Relaxed structures: P-31m Li2ZrF6(10-10) on P41212 SiO2(100)

3 cells of Li2ZrF6(10-10) on 2 of SiO2(100), with [1-210] along [010]; the film is strained by +1.0% and −0.9% in the plane and +0.5% along its normal. The learned potential PET-MAD placed the film on the substrate, for up to three pairs of terminations. DFT then relaxed up to 6 Å on each side of the interface, with the rest of the substrate held and the rest of the film rigid, and the same atoms of each slab alone.

The interface (90 F, 30 Li, 64 O, 32 Si and 15 Zr atoms), relaxed in r2SCAN+rVV10:
231
Lattice="4.9536 0 0 0 13.7105 0 0 0 53.76" pbc="T T F"
O 1.137 3.572 6.888
O 1.137 10.427 6.888
O 3.039 5.474 7.447
O 0.629 6.293 7.367
O 3.039 12.329 7.447
O 0.629 13.148 7.367
Si 1.492 4.84 7.65
Si 4.087 6.593 7.692
Si 1.492 11.696 7.65
Si 4.087 13.448 7.692
O 3.666 1.179 8.158
O 3.666 8.034 8.158
O 1.343 4.765 9.307
O 1.343 11.62 9.307
Si 3.437 1.758 9.683
Si 3.437 8.613 9.683
O 1.906 2.177 9.88
O 1.906 9.032 9.88
O 4.392 3.012 9.967
O 4.392 9.867 9.967
Si 0.978 3.47 10.19
Si 0.978 10.325 10.19
O 3.796 0.462 10.592
O 3.796 7.317 10.592
O 1.174 3.877 11.739
O 1.174 10.733 11.739
Si 3.989 0 12.135
Si 3.989 6.855 12.135
O 0.569 6.405 12.345
O 0.569 13.261 12.345
O 3.046 5.591 12.473
O 3.046 12.447 12.473
Si 1.513 5.141 12.683
Si 1.513 11.997 12.683
O 3.651 1.264 13.078
O 3.651 8.119 13.078
O 1.302 4.691 14.216
O 1.302 11.547 14.216
Si 3.441 1.714 14.611
Si 3.441 8.569 14.611
O 1.908 2.164 14.822
O 1.908 9.019 14.822
O 4.385 2.978 14.95
O 4.385 9.833 14.95
Si 0.964 3.428 15.16
Si 0.964 10.283 15.16
O 3.779 0.45 15.555
O 3.779 7.305 15.555
O 1.174 3.877 16.693
O 1.174 10.733 16.693
Si 3.989 0 17.088
Si 3.989 6.855 17.088
O 0.569 6.405 17.298
O 0.569 13.261 17.298
O 3.046 5.591 17.426
O 3.046 12.447 17.426
Si 1.513 5.141 17.636
Si 1.513 11.997 17.636
O 3.651 1.264 18.032
O 3.651 8.119 18.032
O 1.302 4.691 19.17
O 1.302 11.547 19.17
Si 3.441 1.714 19.565
Si 3.441 8.569 19.565
O 1.908 2.164 19.775
O 1.908 9.019 19.775
O 4.385 2.978 19.903
O 4.385 9.833 19.903
Si 0.964 3.428 20.113
Si 0.964 10.283 20.113
O 3.768 7.223 20.394
O 3.776 0.431 20.491
O 1.145 3.9 21.65
O 1.224 10.743 21.654
Si 4.059 0.012 22.019
Si 3.94 6.865 21.956
O 0.531 6.457 22.194
O 0.64 13.262 22.184
O 3.016 5.601 22.375
O 3.105 12.488 22.453
Si 1.466 5.201 22.555
Si 1.569 12.014 22.591
O 3.506 8.203 22.721
O 3.84 1.314 22.944
O 1.179 4.784 24.104
O 1.296 11.593 24.156
O 1.888 2.249 24.336
Si 3.318 8.628 24.281
O 1.721 9.01 24.414
O 4.124 10.092 24.367
Si 3.413 1.674 24.456
Si 0.723 10.194 24.727
Si 0.935 3.402 24.856
O 4.349 2.967 24.968
O 3.904 7.636 25.311
O 3.518 0.567 25.556
Li 3.486 12.626 26.228
F 1.481 3.691 26.406
F 0.665 10.255 26.4
Li 3.455 6.846 26.804
Li 3.821 1.734 27.039
F 4.848 5.58 27.029
F 1.738 7.732 27.045
F 1.872 12.457 27.009
F 0.641 1.325 27.151
F 4.403 12.505 28.094
F 4.242 3.243 28.295
F 2.534 5.578 28.345
Zr 1.018 9.018 28.286
F 2.626 10.17 28.336
Zr 0.828 4.548 28.381
F 4.256 7.945 28.368
Zr 1.117 13.607 28.427
F 2.853 0.972 28.463
F 1.756 3.231 29.619
F 0.17 10.305 29.629
Li 3.488 11.325 29.623
Li 3.407 6.82 29.731
Li 3.494 2.17 29.785
F 0.089 5.678 29.815
F 1.75 7.893 29.765
F 0.202 1.035 29.851
F 1.907 12.418 29.855
F 2.649 1.126 31.221
Li 0.994 2.178 31.183
F 4.294 3.332 31.167
F 2.612 5.649 31.192
Li 0.97 6.798 31.224
F 4.274 7.869 31.19
F 2.65 10.204 31.185
Li 0.999 11.321 31.177
F 4.3 12.447 31.19
F 0.157 1.097 32.611
F 1.82 3.299 32.611
Zr 3.466 4.482 32.611
F 0.157 5.668 32.611
F 1.82 7.869 32.611
Zr 3.466 9.052 32.611
F 0.157 10.238 32.611
F 1.82 12.439 32.611
Zr 3.466 13.622 32.611
F 2.65 1.084 34.04
Li 0.989 2.196 34.033
F 4.281 3.31 34.04
F 2.65 5.654 34.04
Li 0.989 6.767 34.033
F 4.281 7.88 34.04
F 2.65 10.224 34.04
Li 0.989 11.337 34.033
F 4.281 12.45 34.04
F 1.802 3.314 35.446
F 1.802 7.884 35.446
F 1.802 12.454 35.446
F 0.174 1.086 35.454
Li 3.465 2.198 35.457
F 0.174 5.656 35.454
Li 3.465 6.768 35.457
F 0.174 10.226 35.454
Li 3.465 11.338 35.457
F 2.633 1.097 36.88
F 4.297 3.299 36.879
Zr 0.989 4.482 36.88
F 2.633 5.668 36.88
F 4.297 7.869 36.879
Zr 0.989 9.052 36.88
F 2.633 10.238 36.88
F 4.297 12.439 36.879
Zr 0.989 13.622 36.88
F 0.173 1.084 38.309
Li 3.466 2.196 38.301
F 1.804 3.31 38.309
F 0.173 5.654 38.309
Li 3.466 6.767 38.301
F 1.804 7.88 38.309
F 0.173 10.224 38.309
Li 3.466 11.337 38.301
F 1.804 12.45 38.309
F 2.65 1.086 39.722
Li 0.988 2.198 39.726
F 4.279 3.314 39.715
F 2.65 5.656 39.722
Li 0.988 6.768 39.726
F 4.279 7.884 39.715
F 2.65 10.226 39.722
Li 0.988 11.338 39.726
F 4.279 12.454 39.715
F 0.157 1.097 41.148
F 1.82 3.299 41.148
Zr 3.466 4.482 41.148
F 0.157 5.668 41.148
F 1.82 7.869 41.148
Zr 3.466 9.052 41.148
F 0.157 10.238 41.148
F 1.82 12.439 41.148
Zr 3.466 13.622 41.148
F 2.643 1.091 42.571
Li 0.99 2.194 42.582
F 4.287 3.301 42.57
F 2.643 5.661 42.571
Li 0.99 6.764 42.582
F 4.287 7.871 42.57
F 2.643 10.231 42.571
Li 0.99 11.334 42.582
F 4.287 12.442 42.57
F 0.17 1.081 44.023
Li 3.465 2.2 43.964
F 1.805 3.313 44.021
F 0.17 5.651 44.023
Li 3.465 6.77 43.964
F 1.805 7.884 44.021
F 0.17 10.221 44.023
Li 3.465 11.34 43.964
F 1.805 12.454 44.021
F 2.599 1.133 45.436
F 4.328 3.262 45.434
F 2.599 5.703 45.436
F 4.328 7.832 45.434
F 2.599 10.273 45.436
F 4.328 12.403 45.434
Zr 0.987 4.482 45.468
Zr 0.987 9.052 45.468
Zr 0.987 13.622 45.468
Li 3.464 2.198 46.69
Li 3.464 6.768 46.69
Li 3.464 11.338 46.69
F 0.013 0.989 46.857
F 1.961 3.405 46.858
F 0.013 5.559 46.857
F 1.961 7.975 46.858
F 0.013 10.13 46.857
F 1.961 12.545 46.858

The strained slab of P-31m Li2ZrF6(10-10) alone (90 F, 30 Li and 15 Zr atoms), relaxed in r2SCAN+rVV10:
135
Lattice="4.9536 0 0 0 13.7105 0 0 0 33.6" pbc="T T F"
F 0.039 0.998 6.83
F 1.969 3.41 6.829
F 0.039 5.568 6.83
F 1.969 7.98 6.829
F 0.039 10.138 6.83
F 1.969 12.55 6.829
Li 3.481 2.204 6.987
Li 3.481 6.774 6.987
Li 3.481 11.344 6.987
F 2.616 1.141 8.25
F 4.346 3.266 8.25
Zr 1.004 4.489 8.218
F 2.616 5.711 8.25
F 4.346 7.837 8.25
Zr 1.004 9.059 8.218
F 2.616 10.281 8.25
F 4.346 12.407 8.25
Zr 1.004 13.629 8.218
F 0.185 1.085 9.665
Li 3.481 2.203 9.715
F 1.823 3.321 9.665
F 0.185 5.655 9.665
Li 3.481 6.773 9.715
F 1.823 7.892 9.665
F 0.185 10.225 9.665
Li 3.481 11.343 9.715
F 1.823 12.462 9.665
F 2.66 1.098 11.113
Li 1.005 2.203 11.093
F 4.303 3.308 11.112
F 2.66 5.668 11.113
Li 1.005 6.773 11.093
F 4.303 7.878 11.112
F 2.66 10.238 11.113
Li 1.005 11.343 11.093
F 4.303 12.448 11.112
F 0.172 1.103 12.532
F 1.836 3.304 12.532
Zr 3.482 4.487 12.532
F 0.172 5.673 12.532
F 1.836 7.875 12.532
Zr 3.482 9.057 12.532
F 0.172 10.243 12.532
F 1.836 12.445 12.532
Zr 3.482 13.627 12.532
F 2.666 1.089 13.961
Li 1.005 2.202 13.954
F 4.297 3.316 13.961
F 2.666 5.66 13.961
Li 1.005 6.772 13.954
F 4.297 7.886 13.961
F 2.666 10.23 13.961
Li 1.005 11.342 13.954
F 4.297 12.456 13.961
F 0.19 1.091 15.375
Li 3.481 2.203 15.378
F 1.818 3.319 15.367
F 0.19 5.661 15.375
Li 3.481 6.773 15.378
F 1.818 7.889 15.367
F 0.19 10.232 15.375
Li 3.481 11.344 15.378
F 1.818 12.46 15.367
F 2.649 1.103 16.801
F 4.313 3.304 16.8
Zr 1.005 4.487 16.801
F 2.649 5.673 16.801
F 4.313 7.875 16.8
Zr 1.005 9.057 16.801
F 2.649 10.243 16.801
F 4.313 12.445 16.8
Zr 1.005 13.627 16.801
F 0.189 1.089 18.23
Li 3.482 2.202 18.222
F 1.82 3.316 18.23
F 0.189 5.66 18.23
Li 3.482 6.772 18.222
F 1.82 7.886 18.23
F 0.189 10.23 18.23
Li 3.482 11.342 18.222
F 1.82 12.456 18.23
F 2.666 1.091 19.643
Li 1.004 2.203 19.647
F 4.295 3.319 19.636
F 2.666 5.661 19.643
Li 1.004 6.773 19.647
F 4.295 7.889 19.636
F 2.666 10.232 19.643
Li 1.004 11.344 19.647
F 4.295 12.46 19.636
F 0.172 1.103 21.069
F 1.836 3.304 21.069
Zr 3.482 4.487 21.069
F 0.172 5.673 21.069
F 1.836 7.875 21.069
Zr 3.482 9.057 21.069
F 0.172 10.243 21.069
F 1.836 12.445 21.069
Zr 3.482 13.627 21.069
F 2.659 1.096 22.492
Li 1.006 2.2 22.503
F 4.303 3.307 22.491
F 2.659 5.666 22.492
Li 1.006 6.77 22.503
F 4.303 7.877 22.491
F 2.659 10.237 22.492
Li 1.006 11.34 22.503
F 4.303 12.447 22.491
F 0.186 1.086 23.944
Li 3.481 2.205 23.885
F 1.821 3.319 23.942
F 0.186 5.657 23.944
Li 3.481 6.776 23.885
F 1.821 7.889 23.942
F 0.186 10.227 23.944
Li 3.481 11.346 23.885
F 1.821 12.459 23.942
F 2.615 1.139 25.357
F 4.344 3.268 25.355
Zr 1.003 4.488 25.389
F 2.615 5.709 25.357
F 4.344 7.838 25.355
Zr 1.003 9.058 25.389
F 2.615 10.279 25.357
F 4.344 12.408 25.355
Zr 1.003 13.628 25.389
Li 3.48 2.204 26.611
Li 3.48 6.774 26.611
Li 3.48 11.344 26.611
F 0.029 0.995 26.777
F 1.976 3.411 26.779
F 0.029 5.565 26.777
F 1.976 7.981 26.779
F 0.029 10.135 26.777
F 1.976 12.551 26.779

The interface (90 F, 30 Li, 64 O, 32 Si and 15 Zr atoms), relaxed in r2SCAN+rVV10:
231
Lattice="4.9536 0 0 0 13.7105 0 0 0 56" pbc="T T F"
O 3.676 0.324 6.837
O 3.676 7.179 6.837
Si 3.956 0.175 8.314
Si 3.956 7.031 8.314
O 0.573 6.581 8.783
O 0.573 13.436 8.783
O 3.128 5.717 9.096
O 3.128 12.572 9.096
O 3.649 1.395 9.384
Si 1.604 5.606 9.388
O 3.649 8.251 9.384
Si 1.604 12.461 9.388
O 1.16 4.533 10.437
O 1.16 11.389 10.437
Si 3.381 1.703 10.922
Si 3.381 8.559 10.922
O 1.815 2.079 11.156
O 1.815 8.934 11.156
O 4.274 2.967 11.402
O 4.274 9.822 11.402
Si 0.876 3.332 11.513
Si 0.876 10.187 11.513
O 3.744 0.414 11.835
O 3.744 7.269 11.835
O 1.174 3.877 12.987
O 1.174 10.733 12.987
Si 3.989 0 13.382
Si 3.989 6.855 13.382
O 0.569 6.405 13.592
O 0.569 13.261 13.592
O 3.046 5.591 13.72
O 3.046 12.447 13.72
Si 1.513 5.141 13.93
Si 1.513 11.997 13.93
O 3.651 1.264 14.326
O 3.651 8.119 14.326
O 1.302 4.691 15.463
O 1.302 11.547 15.463
Si 3.441 1.714 15.859
Si 3.441 8.569 15.859
O 1.908 2.164 16.069
O 1.908 9.019 16.069
O 4.385 2.978 16.197
O 4.385 9.833 16.197
Si 0.964 3.428 16.407
Si 0.964 10.283 16.407
O 3.779 0.45 16.802
O 3.779 7.305 16.802
O 1.174 3.877 17.94
O 1.174 10.733 17.94
Si 3.989 0 18.336
Si 3.989 6.855 18.336
O 0.569 6.405 18.546
O 0.569 13.261 18.546
O 3.046 5.591 18.674
O 3.046 12.447 18.674
Si 1.513 5.141 18.884
Si 1.513 11.997 18.884
O 3.651 1.264 19.279
O 3.651 8.119 19.279
O 1.302 4.691 20.417
O 1.302 11.547 20.417
Si 3.441 1.714 20.812
Si 3.441 8.569 20.812
O 1.908 2.164 21.023
O 1.908 9.019 21.023
O 4.385 2.978 21.151
O 4.385 9.833 21.151
Si 0.964 3.428 21.361
Si 0.964 10.283 21.361
O 3.856 0.533 21.827
O 3.699 7.362 21.85
O 1.13 3.893 22.886
O 1.245 10.674 22.89
Si 4.245 13.578 23.24
O 0.857 13.216 23.301
Si 3.909 6.83 23.355
O 3.326 12.266 23.388
O 0.511 6.449 23.466
O 2.972 5.56 23.655
Si 1.772 11.943 23.741
Si 1.411 5.156 23.859
O 3.975 0.886 24.487
O 3.496 7.974 24.468
O 1.026 4.749 25.34
O 1.707 11.599 25.28
O 2.052 2.355 25.409
Si 3.559 1.983 25.537
Si 3.851 8.97 25.649
O 0.388 9.391 25.647
O 4.647 2.758 26.303
Si 1.199 3.495 26.386
O 2.726 9.573 26.516
Si 1.34 10.541 26.487
O 1.933 3.746 27.682
O 0.668 11.143 27.699
F 4.779 8.653 29.048
F 2.883 1.619 29.066
F 2.886 6.41 29.134
F 3.002 10.918 29.125
F 4.849 13.422 29.118
F 4.639 4.138 29.169
Li 1.294 12.061 29.23
Li 1.426 3.015 29.321
Li 1.361 7.517 29.414
Zr 3.902 9.823 30.505
Zr 3.848 0.675 30.55
F 0.489 1.931 30.584
F 2.159 4.074 30.648
Zr 3.781 5.259 30.551
F 0.48 6.445 30.589
F 2.241 8.645 30.557
F 0.562 11.011 30.61
F 2.257 13.133 30.563
F 3.008 1.871 31.962
Li 1.326 2.978 32.043
F 4.621 4.118 32.003
F 2.988 6.459 31.995
F 4.688 8.633 31.956
F 3.071 10.958 31.961
Li 1.403 12.103 32.016
F 4.681 13.206 31.977
Li 1.367 7.549 32.067
F 0.53 1.865 33.439
Li 3.826 2.979 33.413
F 2.176 4.073 33.441
F 0.537 6.446 33.446
Li 3.842 7.548 33.415
F 2.195 8.654 33.438
F 0.559 11.01 33.434
Li 3.859 12.104 33.408
F 2.198 13.223 33.433
Zr 1.366 0.688 34.855
F 3.01 1.874 34.855
F 4.674 4.076 34.854
Zr 1.366 5.259 34.855
F 3.01 6.445 34.855
F 4.674 8.646 34.854
Zr 1.366 9.829 34.855
F 3.01 11.015 34.855
F 4.674 13.216 34.854
F 0.55 1.861 36.284
Li 3.842 2.973 36.276
F 2.181 4.087 36.284
F 0.55 6.431 36.284
Li 3.842 7.544 36.276
F 2.181 8.657 36.284
F 0.55 11.001 36.284
Li 3.842 12.114 36.276
F 2.181 13.227 36.284
F 3.027 1.863 37.697
Li 1.365 2.975 37.701
F 4.656 4.091 37.69
F 3.027 6.433 37.697
Li 1.365 7.545 37.701
F 4.656 8.661 37.69
F 3.027 11.003 37.697
Li 1.365 12.115 37.701
F 4.656 13.231 37.69
Zr 3.843 0.688 39.123
F 0.533 1.874 39.123
F 2.197 4.076 39.123
Zr 3.843 5.259 39.123
F 0.533 6.445 39.123
F 2.197 8.646 39.123
Zr 3.843 9.829 39.123
F 0.533 11.015 39.123
F 2.197 13.216 39.123
Li 1.366 2.973 40.545
Li 1.366 7.544 40.545
Li 1.366 12.114 40.545
F 3.027 1.861 40.552
F 4.658 4.087 40.552
F 3.027 6.431 40.552
F 4.658 8.657 40.552
F 3.027 11.001 40.552
F 4.658 13.227 40.552
F 0.55 1.863 41.966
Li 3.842 2.975 41.969
F 2.179 4.091 41.958
F 0.55 6.433 41.966
Li 3.842 7.545 41.969
F 2.179 8.661 41.958
F 0.55 11.003 41.966
Li 3.842 12.115 41.969
F 2.179 13.231 41.958
Zr 1.366 0.688 43.392
F 3.01 1.874 43.392
F 4.674 4.076 43.392
Zr 1.366 5.259 43.392
F 3.01 6.445 43.392
F 4.674 8.646 43.392
Zr 1.366 9.829 43.392
F 3.01 11.015 43.392
F 4.674 13.216 43.392
F 0.543 1.868 44.814
Li 3.844 2.971 44.826
F 2.187 4.078 44.814
F 0.543 6.438 44.814
Li 3.844 7.541 44.826
F 2.187 8.649 44.814
F 0.543 11.008 44.814
Li 3.844 12.111 44.826
F 2.187 13.219 44.814
Li 1.365 2.977 46.207
Li 1.365 7.547 46.207
Li 1.365 12.117 46.207
F 3.024 1.858 46.267
F 4.659 4.09 46.265
F 3.024 6.428 46.267
F 4.659 8.661 46.265
F 3.024 10.998 46.267
F 4.659 13.231 46.265
Zr 3.841 0.689 47.712
F 0.499 1.91 47.679
F 2.228 4.039 47.677
Zr 3.841 5.259 47.712
F 0.499 6.48 47.679
F 2.228 8.61 47.677
Zr 3.841 9.829 47.712
F 0.499 11.05 47.679
F 2.228 13.18 47.677
Li 1.364 2.975 48.934
Li 1.364 7.545 48.934
Li 1.364 12.116 48.934
F 2.866 1.766 49.1
F 4.814 4.182 49.101
F 2.866 6.336 49.1
F 4.814 8.752 49.101
F 2.866 10.906 49.1
F 4.814 13.322 49.101
